Relaxed crystal structures

La2PdAs2 (P63/mmc), relaxed in r2SCAN+rVV10:
{"group": "P6_3/mmc", "cell": {"a": 4.387, "c": 15.064}, "sites": [["La", "4f", "1/3", "2/3", 0.6182], ["Pd", "2b", 0, 0, 0.25], ["As", "2a", 0, 0, 0], ["As", "2c", "1/3", "2/3", 0.25]]}

BaPd2As2 (I4/mmm), relaxed in r2SCAN+rVV10:
{"group": "I4/mmm", "cell": {"a": 4.485, "c": 10.396}, "sites": [["Ba", "2a", 0, 0, 0], ["Pd", "4d", 0, 0.5, 0.25], ["As", "4e", 0, 0, 0.3708]]}

Li2BaAs2 (I4/mmm), relaxed in r2SCAN+rVV10:
{"group": "I4/mmm", "cell": {"a": 4.529, "c": 10.594}, "sites": [["Ba", "2a", 0, 0, 0], ["Li", "4d", 0, 0.5, 0.25], ["As", "4e", 0, 0, 0.381]]}

Li2SrAs2 (I4/mmm), relaxed in r2SCAN+rVV10:
{"group": "I4/mmm", "cell": {"a": 4.328, "c": 10.797}, "sites": [["Sr", "2a", 0, 0, 0], ["Li", "4d", 0, 0.5, 0.25], ["As", "4e", 0, 0, 0.3835]]}

Li2CaAs2 (I4/mmm), relaxed in r2SCAN+rVV10:
{"group": "I4/mmm", "cell": {"a": 4.169, "c": 10.862}, "sites": [["Ca", "2a", 0, 0, 0], ["Li", "4d", 0, 0.5, 0.25], ["As", "4e", 0, 0, 0.386]]}

Li2LaAs2 (P4/nmm), relaxed in r2SCAN+rVV10:
{"group": "P4/nmm", "origin": 2, "cell": {"a": 4.365, "c": 10.146}, "sites": [["La", "2c", 0.25, 0.25, 0.2333], ["Li", "2b", 0.75, 0.25, 0.5], ["Li", "2c", 0.25, 0.25, 0.885], ["As", "2a", 0.75, 0.25, 0], ["As", "2c", 0.25, 0.25, 0.6462]]}

SrAg2As2 (I4/mmm), relaxed in r2SCAN+rVV10:
{"group": "I4/mmm", "cell": {"a": 4.351, "c": 11.548}, "sites": [["Sr", "2a", 0, 0, 0], ["Ag", "4d", 0, 0.5, 0.25], ["As", "4e", 0, 0, 0.3889]]}

SrAg2As2 (I4/mmm), relaxed in r2SCAN:
{"group": "I4/mmm", "cell": {"a": 4.383, "c": 11.582}, "sites": [["Sr", "2a", 0, 0, 0], ["Ag", "4d", 0, 0.5, 0.25], ["As", "4e", 0, 0, 0.3888]]}

Li2SrAs2 (P21/m), relaxed in r2SCAN+rVV10:
{"group": "P2_1/m", "cell": {"a": 4.368, "b": 4.258, "c": 11.013, "beta": 86.35}, "sites": [["Sr", "2e", 0.2898, 0.25, 0.2669], ["Li", "2e", 0.7511, 0.25, 0.5002], ["Li", "2e", 0.1872, 0.25, 0.8658], ["As", "2e", 0.6701, 0.25, -0.0073], ["As", "2e", 0.2283, 0.25, 0.6394]]}

Li2SrAs2 (P21/m), relaxed in r2SCAN+rVV10:
{"group": "P2_1/m", "cell": {"a": 6.129, "b": 5.982, "c": 11.055, "beta": 92.12}, "sites": [["Sr", "2e", 0.4807, 0.25, 0.2615], ["Sr", "2e", 1.0152, 0.25, 0.7351], ["Li", "2e", 0.9682, 0.25, 0.1431], ["Li", "2e", 0.5273, 0.25, 0.8701], ["Li", "4f", 0.2525, -0.0004, 0.5002], ["As", "4f", 0.2266, 0.0383, 0.0009], ["As", "2e", -0.0093, 0.25, 0.3635], ["As", "2e", 0.5086, 0.25, 0.6429]]}

Li2SrAs2 (P4/mmm), relaxed in r2SCAN+rVV10:
{"group": "P4/mmm", "cell": {"a": 4.272, "c": 5.743}, "sites": [["Sr", "1a", 0, 0, 0], ["Li", "2e", 0, 0.5, 0.5], ["As", "2h", 0.5, 0.5, 0.2202]]}
